Relaxed structures: amorphous Si53B36La11 oxynitride with 48% N

A learned potential made each cell by melting and quenching, and DFT then relaxed it at 0 K.

A cell of the glass, with its volume free (B15La5N28O30Si21), relaxed in r2SCAN+rVV10:
99
Lattice="10.7921 0 0 0 10.7921 0 0 0 10.7921" pbc="T T T"
O 6.769 3.33 0.026
B 7.404 0.287 0.103
B 1.732 1.851 0.11
B 3.713 10.788 0.066
Si 8.21 2.618 0.25
Si 1.028 9.87 0.318
N 0.784 5.267 0.547
Si 5.786 4.511 0.632
Si 6.725 7.228 0.577
N 1.677 8.262 0.603
O 5.287 7.822 0.876
O 6.703 10.375 0.914
O 6.869 5.681 1.043
B 9.38 7.492 1.041
O 8.098 7.924 1.1
O 4.21 0.375 1.296
N 1.786 2.193 1.449
O 0.245 10.539 1.545
O 8.456 2.449 1.842
O 4.953 4.068 1.915
B 2.27 8.102 1.983
Si 5.58 0.006 2.137
O 10.021 7.091 2.229
N 2.713 6.84 2.401
B 1.223 2.311 2.604
La 0.753 5.041 2.838
N 2.266 9.366 2.854
N 6.209 1.311 2.962
Si 7.809 1.733 3.14
Si 0.753 10.236 3.103
N 5.206 9.471 3.239
B 10.438 7.741 3.407
O 7.577 9.345 3.538
O 8.915 0.656 3.58
N 10.28 9.147 3.6
N 0.595 2.762 3.707
Si 3.317 6.623 3.918
Si 3.639 9.445 3.946
La 5.315 3.423 3.972
B 6.346 9.01 4.03
Si 8.927 9.974 4.235
O 7.802 2.904 4.331
O 4.879 6.197 4.285
N 0.417 6.997 4.338
N 0.769 0.402 4.482
O 2.548 5.301 4.573
B 0.235 1.727 4.687
O 3.294 8.019 4.819
N 9.342 4.906 5.134
N 3.492 10.534 5.206
N 6.352 8.304 5.314
B 8.181 5.796 5.351
Si 8.97 3.276 5.475
Si 10.248 6.366 5.523
N 8.712 7.116 5.481
Si 5.672 6.774 5.631
N 10.059 2.06 5.737
N 6.819 5.409 5.731
B 4.376 0.544 5.79
N 3.737 3.61 5.783
B 2.921 4.709 5.815
La 1.34 9.336 5.947
N 8.791 9.871 5.96
Si 7.896 8.438 6.171
N 5.199 1.417 6.363
O 8.073 3.332 6.926
O 0.178 6.445 6.949
N 2.626 5.599 7.014
Si 4.407 2.727 7.059
Si 7.007 4.55 7.247
B 3.75 6.283 7.15
N 4.921 6.86 7.173
O 1.153 3.785 7.377
La 9.28 0.911 7.615
O 7.667 8.063 7.744
N 0.993 0.948 7.775
N 5.569 3.821 7.881
Si 1.067 5.456 7.93
O 2.307 9.356 8.113
O 3.293 2.392 8.206
Si 1.64 2.482 8.205
O 7.576 5.667 8.284
B 7.355 7.007 8.555
Si 1.582 10.587 8.839
O 10.629 4.963 8.939
B 5.132 4.424 9.028
O 1.638 6.633 9.159
O 6.742 7.36 9.717
O 0.246 9.946 9.671
La 4.078 7.802 9.754
N 1.214 2.736 9.884
O 4.341 10.02 9.987
N 4.811 5.069 10.112
N 8.134 1.113 10.174
Si 0.162 4.101 10.275
N 2.239 0.369 10.491
O 9.483 3.476 10.59
Si 0.845 6.8 10.62
O 10.071 7.413 10.656

A cell of the glass, with its volume free (B14La5N27O30Si21), relaxed in r2SCAN+rVV10:
97
Lattice="10.5476 0 0 0 10.5476 0 0 0 10.5476" pbc="T T T"
B 3.669 0.876 0.068
B 9.029 2.724 0.192
O 8.818 5.388 0.222
Si 2.607 5.605 0.22
N 3.143 2.198 0.293
N 0.917 5.89 0.31
Si 6.268 8.855 0.74
N 9.85 10.168 0.828
N 3.168 10.351 0.835
Si 0.91 7.575 0.859
La 6.345 2.203 1.086
N 7.655 7.853 1.107
O 8.737 2.49 1.446
O 4.913 8.281 1.403
N 6.682 10.385 1.405
Si 8.585 6.408 1.454
La 1.147 1.273 1.578
Si 8.917 9.07 1.634
O 3.013 5.087 1.715
N 9.959 7.607 1.827
O 2.192 7.939 1.77
Si 3.471 9.003 1.768
N 6.069 4.741 2.595
B 7.299 0.061 2.662
O 1.183 3.247 2.859
Si 2.494 4.132 2.913
B 4.981 4.067 2.874
N 9.002 5.487 2.89
N 3.978 3.218 3.205
N 8.344 9.694 3.156
O 7.033 1.275 3.308
O 3.598 9.382 3.346
Si 9.903 6.871 3.443
O 1.906 0.546 3.663
O 0.89 6.723 3.701
B 3.142 0.032 3.833
B 6.104 5.614 3.822
B 8.268 4.624 3.917
B 7.909 8.74 4.124
O 4.955 6.275 4.194
O 2.338 4.957 4.309
N 8.521 3.334 4.45
O 4.167 0.753 4.469
N 8.758 7.648 4.526
N 7.265 5.579 4.621
Si 7.316 2.185 4.675
Si 4.271 2.327 4.715
B 1.76 6.203 4.683
O 6.64 8.93 4.683
O 5.821 2.763 5
B 8.125 6.516 5.276
N 2.694 7.209 5.322
Si 4.213 6.58 5.615
La 0.644 3.499 5.68
O 7.379 0.952 5.848
N 3.25 2.901 5.912
O 0.81 5.902 5.926
Si 6.107 8.885 6.201
B 3.745 4.042 6.366
O 0.556 8.664 6.399
O 8.715 6.211 6.459
Si 1.464 7.353 6.502
O 5.156 7.616 6.509
N 4.254 5.226 6.683
La 9.529 10.139 6.667
B 6.391 0.867 6.897
O 7.503 8.631 7.034
N 5.537 10.256 7.042
N 9.31 2.127 7.543
O 1.262 2.856 7.742
N 6.392 1.891 7.87
Si 8.518 5.661 7.944
O 7.567 4.342 7.989
O 2.006 7.097 7.974
Si 7.868 2.712 8.177
O 9.991 5.379 8.538
Si 0.102 2.219 8.629
O 3.525 9.136 8.568
Si 7.663 8.442 8.693
Si 4.962 9.879 8.681
O 7.614 6.765 8.755
N 9.1 9.246 8.83
B 5.348 2 8.922
La 5.122 5.662 8.856
O 0.419 0.631 9.104
Si 2.529 8.008 9.214
N 4.754 0.807 9.515
N 5.059 3.27 9.515
N 6.184 8.891 9.498
O 3.007 4.402 9.745
O 7.936 2.541 9.835
Si 10.36 9.776 9.826
N 1.062 8.573 10.003
B 3.695 3.216 10.064
N 10.313 3.175 10.109
Si 10.278 4.925 10.105
N 3.441 6.895 10.101

A cell of the glass, with its volume free (B15La5N28O30Si21), relaxed in r2SCAN+rVV10:
99
Lattice="10.9629 0 0 0 10.9629 0 0 0 10.9629" pbc="T T T"
B 0.494 8.553 0.004
Si 5.424 2.886 0.085
O 3.971 2.311 0.564
B 1.822 6.524 0.599
Si 2.325 2.668 0.744
O 7.961 7.755 0.713
N 1.755 1.076 0.775
B 8.908 8.746 0.752
N 1.1 7.691 1.022
O 2.71 5.846 1.389
O 6.22 2.881 1.563
Si 5.918 4.599 1.646
O 10.296 0.912 1.715
O 8.725 9.774 1.67
Si 0.877 0.393 1.999
Si 7.212 7.166 2.116
N 7.083 5.551 2.182
B 0.724 8.361 2.227
O 0.95 9.744 2.162
O 5.349 10.608 2.189
N 2.193 3.369 2.391
N 5.934 8.246 2.366
B 9.669 1.791 2.576
O 4.583 4.433 2.634
Si 3.014 4.915 2.671
B 6.081 9.583 2.737
La 4.439 1.609 2.932
N 8.426 1.285 3.112
N 10.3 2.989 3.06
Si 8.558 10.518 3.119
O 8.322 7.484 3.345
N 10.938 7.888 3.369
N 1.202 1.031 3.599
Si 1.026 2.825 3.597
B 9.437 3.937 3.728
O 7.115 9.957 3.715
O 9.838 5.256 3.764
Si 9.697 6.85 3.918
O 2.718 5.646 4.039
B 7.731 2.1 4.062
N 9.916 10.208 4.148
B 10.806 9.075 4.23
N 8.216 3.438 4.383
O 6.547 1.621 4.643
Si 0.365 0.102 4.81
N 1.221 3.462 5.144
N 0.924 9.453 5.126
N 3.986 1.974 5.253
B 7.46 4.171 5.359
La 6.854 8.121 5.428
N 9.514 7.199 5.612
B 1.813 8.463 5.631
O 3.172 8.514 5.706
Si 5.567 2.244 5.85
N 6.211 3.778 5.992
N 7.797 5.431 6.016
O 0.175 1.03 6.121
La 3.02 5.375 6.224
O 1.26 7.279 6.182
B 9.088 5.923 6.273
O 5.246 6.306 6.283
Si 0.852 2.5 6.418
Si 3.559 1.328 6.767
Si 10.723 7.197 6.838
Si 6.286 5.245 6.902
N 7.828 9.639 6.981
O 3.083 10.763 6.996
Si 3.747 9.245 7.084
N 5.377 9.16 7.071
N 10.151 5.59 7.189
N 5.162 1.567 7.41
O 2.203 2.115 7.38
O 10.771 3.162 7.536
B 0.011 4.536 7.661
B 6.53 9.7 7.657
O 7.82 1.448 7.866
O 10.44 8.212 8.012
O 1.265 4.926 8.074
Si 8.354 10.825 8.095
O 2.793 8.559 8.229
O 6.387 5.264 8.496
Si 6.338 1.175 8.571
N 3.73 5.022 8.732
N 9.871 10.803 8.81
N 6.685 10.482 8.948
Si 10.457 9.294 9.22
B 2.518 9.209 9.429
La 0.914 1.19 9.49
Si 2.233 4.8 9.459
Si 5.108 5.553 9.563
N 1.118 9.295 9.872
O 6.103 1.962 9.957
O 5.176 7.091 10.054
O 3.475 9.867 10.094
N 1.778 3.383 10.295
O 1.671 6.138 10.265
N 10.019 8.722 10.793
N 5.429 4.554 10.934
La 5.46 9.087 10.876

A cell of the glass, with its volume free (B15La4N27O30Si21), relaxed in r2SCAN+rVV10:
97
Lattice="10.4418 0 0 0 10.4418 0 0 0 10.4418" pbc="T T T"
O 6.171 1.752 0.005
B 4.81 8.688 0.313
N 8.378 0.326 0.546
B 2.949 2.931 0.476
B 4.079 6.235 0.649
N 5.064 7.332 0.592
La 0.317 0.885 0.817
N 4.378 3.158 0.807
Si 0.528 6.32 0.79
O 3.527 9.176 0.788
Si 8.244 4.952 0.947
O 1.271 7.85 0.865
B 6.329 6.823 1.015
N 1.749 2.942 1.196
N 6.585 5.359 1.208
O 7.255 7.792 1.26
N 9.329 6.266 1.361
O 8.571 3.503 1.662
Si 5.226 4.353 1.784
Si 2.306 8.689 1.828
La 4.665 0.889 1.942
N 1.384 5.357 1.89
B 1.157 3.899 1.994
N 4.082 5.557 2.026
Si 8.578 7.572 2.206
Si 8.151 10.42 2.18
O 1.716 10.095 2.381
N 9.228 9.121 2.537
O 6.584 0.006 2.573
Si 2.676 5.919 2.895
O 8.987 1.309 3.062
Si 9.106 2.999 3.116
O 5.71 3.493 3.116
N 2.782 7.678 3.095
N 0.332 3.362 3.153
N 8.094 6.821 3.673
N 8.182 3.876 4.349
N 4.289 0.96 4.367
N 2.285 5.344 4.449
Si 6.547 3.272 4.515
Si 0.941 4.246 4.464
B 2.607 8.038 4.492
La 10.407 9.857 4.567
B 3.038 0.961 4.758
O 6.555 1.67 4.789
Si 8.714 5.571 4.754
N 10.372 5.54 4.864
B 7.97 7.599 4.852
O 8.024 8.987 4.946
B 5.546 0.755 5.045
O 1.344 7.721 5.04
N 1.772 1.073 5.127
B 1.194 6.28 5.285
O 3.468 8.722 5.275
O 5.806 3.888 5.817
N 1.093 3.345 5.924
N 5.791 10.089 5.941
N 8.167 6.725 5.968
B 1.549 2.057 6.12
O 8.415 0.63 6.295
Si 7.423 9.733 6.295
O 5.446 7.477 6.358
Si 4.615 8.9 6.455
O 1.401 6.062 6.764
O 0.428 9.711 6.915
B 5.298 6.347 7.096
Si 1.065 4.507 7.216
B 8.189 7.315 7.272
Si 6.237 3.971 7.41
O 4.029 5.932 7.428
O 7.716 8.622 7.435
O 1.771 1.6 7.545
O 6.389 5.607 7.522
O 7.552 2.978 7.551
Si 8.301 1.541 7.677
O 9.973 4.45 7.722
Si 0.597 0.377 8.028
N 4.03 9.153 8.012
N 2.329 3.917 8.189
O 9.827 1.489 8.285
O 4.838 1.015 8.431
O 8.737 6.782 8.374
O 7.405 0.521 8.519
B 2.374 2.546 8.531
N 5.041 3.692 8.582
La 1.982 7.781 8.611
Si 3.726 4.863 8.678
B 4.75 10.134 8.787
Si 9.558 5.497 8.906
O 1.066 10.153 9.402
Si 4.821 2.301 9.573
N 0.531 6.056 9.584
N 3.008 2.089 9.712
O 8.545 4.618 9.829
N 3.391 5.838 9.966
Si 6.981 0.34 10.082
N 5.538 9.74 10.058
